Relaxed structures: I41/a CaWO4(001) on R-3m GeSb2Te4(0001)

3 cells of CaWO4(001) on 5 of GeSb2Te4(0001), with [110] along [10-10]; the film is strained by −0.1% and −3.9% in the plane and +1.6% along its normal. The learned potential PET-MAD placed the film on the substrate, for up to three pairs of terminations. DFT then relaxed up to 6 Å on each side of the interface, with the rest of the substrate held and the rest of the film rigid, and the same atoms of each slab alone.

The interface (21 Ca, 10 Ge, 84 O, 20 Sb, 40 Te and 21 W atoms), relaxed in r2SCAN+rVV10:
196
Lattice="0 7.3783 0 -10.6496 -3.6891 0 0 0 60.48" pbc="T T F"
Te -10.648 -1.229 7.077
Te -6.388 -1.229 7.077
Te -8.518 2.46 7.077
Te -4.258 2.46 7.077
Te -2.128 6.149 7.077
Sb -8.514 -2.457 8.776
Sb -10.644 1.232 8.776
Sb -6.384 1.232 8.776
Sb -2.124 1.232 8.776
Sb -4.254 4.921 8.776
Te -10.648 -3.687 10.786
Te -8.518 0.002 10.786
Te -4.259 0.002 10.786
Te -6.389 3.692 10.786
Te -2.129 3.692 10.786
Ge -6.39 -1.23 12.442
Ge -8.52 2.459 12.442
Ge -4.26 2.459 12.442
Ge 0 2.459 12.442
Ge -2.13 6.149 12.442
Te -8.52 -2.459 14.131
Te -6.39 1.23 14.131
Te -2.13 1.23 14.131
Te -4.26 4.919 14.131
Te 0 4.919 14.131
Sb -8.52 0 16.14
Sb -4.26 0 16.14
Sb 0 0 16.14
Sb -6.39 3.689 16.14
Sb -2.13 3.689 16.14
Te -6.39 -1.23 17.84
Te -8.52 2.459 17.84
Te -4.26 2.459 17.84
Te 0 2.459 17.84
Te -2.13 6.149 17.84
Te -8.52 -2.459 20.795
Te -6.39 1.23 20.795
Te -2.13 1.23 20.795
Te -4.26 4.919 20.795
Te 0 4.919 20.795
Sb -8.52 0 22.495
Sb -4.26 0 22.495
Sb 0 0 22.495
Sb -6.39 3.689 22.495
Sb -2.13 3.689 22.495
Te -6.39 -1.23 24.504
Te -8.52 2.459 24.504
Te -4.26 2.459 24.504
Te 0 2.459 24.504
Te -2.13 6.149 24.504
Ge -8.52 -2.459 26.192
Ge -6.39 1.23 26.192
Ge -2.13 1.23 26.192
Ge -4.26 4.919 26.192
Ge 0 4.919 26.192
Te -8.493 0.015 27.874
Te -4.293 0.017 27.874
Te -10.634 3.68 27.855
Te -6.407 3.708 27.888
Te -2.138 3.675 27.855
Sb -0.012 2.485 29.845
Sb -6.389 -1.192 29.938
Sb -8.539 2.5 29.894
Sb -4.248 2.491 29.877
Sb -2.135 6.159 29.856
Te -2.103 1.238 31.491
Te -0.071 4.918 31.536
Te -8.555 -2.437 31.607
Te -6.388 1.266 31.603
Te -4.21 4.954 31.601
O -6.345 -1.042 34.312
O -9.406 -0.13 34.322
O -2.789 2.643 34.343
O -9.862 2.732 34.344
O -5.892 3.47 34.321
O -2.346 -0.213 34.353
Ca -9.641 -2.402 35.271
Ca -6.113 1.219 35.265
W -9.648 1.29 35.343
W -6.11 4.909 35.321
Ca -2.564 4.911 35.275
W -2.56 1.22 35.364
O -7.631 4.624 36.247
O -0.53 4.638 36.237
O -4.585 5.229 36.233
O -4.094 0.932 36.266
O -1.023 1.541 36.254
O -8.121 1.559 36.261
O -9.307 -0.843 37.147
O -6.457 -0.357 37.146
O -5.757 2.843 37.144
O -10.002 3.325 37.143
O -2.903 3.324 37.144
O -2.211 6.539 37.144
Ca -4.337 -0.61 38.103
Ca -7.878 3.091 38.105
Ca -0.779 3.091 38.101
W -7.88 -0.6 38.185
W -4.332 3.082 38.182
W -0.781 6.778 38.18
O -7.624 -2.108 39.124
O -8.142 0.907 39.125
O -1.04 0.906 39.12
O -4.077 1.577 39.125
O -4.592 4.591 39.118
O -0.527 5.271 39.119
O -9.932 -0.932 39.944
O -2.833 -0.932 39.944
O -5.837 -0.272 39.939
O -6.383 2.757 39.944
O -9.387 3.417 39.939
O -2.287 3.417 39.939
W -9.656 -2.448 40.876
W -6.106 1.241 40.876
W -2.557 4.931 40.876
Ca -9.656 1.241 40.978
Ca -2.556 1.241 40.978
Ca -6.106 4.931 40.978
O -8.27 -2.103 41.929
O -7.489 0.89 41.933
O -0.389 0.89 41.933
O -4.72 1.587 41.929
O -3.939 4.579 41.933
O -1.17 5.276 41.929
O -5.712 -0.954 42.854
O -10.045 -0.257 42.857
O -2.945 -0.257 42.857
O -9.262 2.735 42.854
O -2.162 2.735 42.854
O -6.495 3.432 42.857
Ca -7.88 -0.604 43.809
Ca -4.33 3.086 43.809
Ca -0.78 6.775 43.809
W -4.331 -0.602 43.911
W -7.88 3.087 43.911
W -0.781 3.087 43.911
O -8.157 -2.776 44.844
O -4.607 0.913 44.844
O -7.612 1.572 44.845
O -0.512 1.573 44.845
O -1.058 4.602 44.844
O -4.062 5.262 44.845
O -6.383 -0.932 45.662
O -9.387 -0.272 45.656
O -2.287 -0.272 45.656
O -9.932 2.757 45.662
O -2.833 2.757 45.662
O -5.837 3.417 45.656
W -9.656 1.241 46.594
W -2.557 1.241 46.594
W -6.106 4.931 46.594
Ca -9.656 -2.448 46.696
Ca -6.106 1.241 46.696
Ca -2.556 4.931 46.696
O -8.27 1.587 47.647
O -1.17 1.587 47.647
O -4.72 5.276 47.647
O -3.939 0.89 47.65
O -7.489 4.579 47.65
O -0.389 4.579 47.65
O -9.281 -0.934 48.61
O -6.479 -0.277 48.612
O -5.731 2.755 48.61
O -10.029 3.412 48.612
O -2.929 3.413 48.612
O -2.181 6.444 48.61
W -7.881 -0.605 49.647
Ca -4.332 -0.607 49.564
Ca -7.882 3.083 49.564
W -4.331 3.084 49.647
Ca -0.782 3.083 49.564
W -0.781 6.773 49.647
O -7.618 -2.145 50.539
O -8.161 0.933 50.539
O -1.062 0.933 50.539
O -4.068 1.544 50.539
O -4.612 4.622 50.539
O -0.518 5.234 50.539
O -5.894 -0.324 51.448
O -9.444 3.365 51.448
O -2.344 3.365 51.448
O -9.89 -0.889 51.454
O -2.791 -0.889 51.454
O -6.34 2.8 51.454
W -9.668 -2.453 52.348
W -6.118 1.236 52.348
W -2.568 4.925 52.348
Ca -9.666 1.236 52.352
Ca -2.567 1.236 52.352
Ca -6.117 4.925 52.352
O -8.242 -2.286 53.364
O -7.544 1.073 53.366
O -0.444 1.073 53.366
O -4.692 1.403 53.364
O -3.994 4.762 53.366
O -1.142 5.092 53.364

The strained slab of I41/a CaWO4(001) alone (21 Ca, 84 O and 21 W atoms), relaxed in r2SCAN+rVV10:
126
Lattice="0 7.3783 0 -10.6496 -3.6891 0 0 0 33.6" pbc="T T F"
O -6.331 -1.005 7.277
O -9.433 -0.194 7.277
O -2.335 -0.2 7.278
O -9.879 2.688 7.278
O -2.781 2.681 7.277
O -5.883 3.492 7.278
Ca -9.654 -2.443 8.264
W -9.656 1.247 8.271
Ca -6.105 1.243 8.264
W -2.556 1.241 8.271
W -6.106 4.933 8.271
Ca -2.556 4.93 8.264
O -4.072 0.938 9.203
O -8.138 1.549 9.2
O -1.039 1.547 9.199
O -7.621 4.628 9.203
O -0.522 4.629 9.202
O -4.589 5.237 9.2
O -9.306 -0.859 10.123
O -6.455 -0.344 10.122
O -5.756 2.83 10.123
O -10.004 3.345 10.122
O -2.905 3.345 10.122
O -2.206 6.519 10.123
Ca -4.331 -0.602 11.07
Ca -7.88 3.087 11.07
Ca -0.781 3.087 11.07
W -7.88 -0.602 11.157
W -4.33 3.087 11.158
W -0.78 6.776 11.157
O -7.618 -2.111 12.095
O -8.147 0.906 12.093
O -1.047 0.906 12.093
O -4.068 1.578 12.095
O -4.597 4.595 12.093
O -0.518 5.268 12.094
O -9.931 -0.933 12.924
O -2.832 -0.933 12.924
O -5.836 -0.272 12.919
O -6.381 2.757 12.924
O -9.386 3.417 12.919
O -2.286 3.417 12.919
W -9.655 -2.448 13.856
W -6.105 1.241 13.856
W -2.556 4.93 13.856
Ca -9.654 1.241 13.958
Ca -2.555 1.241 13.958
Ca -6.105 4.93 13.958
O -8.269 -2.103 14.909
O -7.488 0.889 14.913
O -0.388 0.889 14.913
O -4.719 1.586 14.909
O -3.938 4.578 14.913
O -1.169 5.275 14.909
O -5.711 -0.955 15.834
O -10.044 -0.258 15.837
O -2.944 -0.258 15.837
O -9.261 2.734 15.834
O -2.161 2.735 15.834
O -6.494 3.431 15.837
Ca -7.879 -0.604 16.789
Ca -4.329 3.085 16.789
Ca -0.779 6.774 16.789
W -4.329 -0.602 16.891
W -7.879 3.087 16.891
W -0.78 3.087 16.891
O -8.156 -2.777 17.824
O -4.606 0.912 17.824
O -7.611 1.572 17.825
O -0.511 1.572 17.825
O -1.057 4.602 17.824
O -4.061 5.261 17.825
O -6.381 -0.933 18.642
O -9.386 -0.272 18.636
O -2.286 -0.272 18.636
O -9.931 2.757 18.642
O -2.832 2.757 18.642
O -5.836 3.417 18.636
W -9.655 1.241 19.574
W -2.556 1.241 19.574
W -6.105 4.93 19.574
Ca -9.654 -2.448 19.675
Ca -6.105 1.241 19.675
Ca -2.555 4.93 19.675
O -3.938 0.889 20.63
O -8.269 1.586 20.627
O -1.169 1.586 20.627
O -7.488 4.578 20.63
O -0.388 4.578 20.63
O -4.719 5.275 20.627
O -9.28 -0.934 21.59
O -6.478 -0.277 21.592
O -5.73 2.755 21.59
O -10.027 3.412 21.592
O -2.928 3.412 21.592
O -2.18 6.444 21.59
Ca -4.331 -0.607 22.544
Ca -7.881 3.082 22.544
Ca -0.781 3.082 22.544
W -7.88 -0.605 22.627
W -4.33 3.084 22.627
W -0.78 6.773 22.627
O -7.617 -2.145 23.519
O -8.16 0.932 23.519
O -1.061 0.932 23.519
O -4.067 1.544 23.519
O -4.61 4.621 23.519
O -0.517 5.233 23.519
O -9.889 -0.89 24.434
O -2.79 -0.89 24.434
O -5.893 -0.325 24.428
O -6.339 2.799 24.434
O -9.443 3.364 24.428
O -2.343 3.365 24.428
W -9.667 -2.454 25.328
Ca -9.665 1.236 25.332
W -6.117 1.236 25.328
Ca -2.566 1.236 25.332
Ca -6.115 4.925 25.332
W -2.567 4.925 25.328
O -8.241 -2.287 26.343
O -7.543 1.072 26.346
O -0.443 1.072 26.346
O -4.691 1.403 26.343
O -3.993 4.761 26.346
O -1.141 5.092 26.343
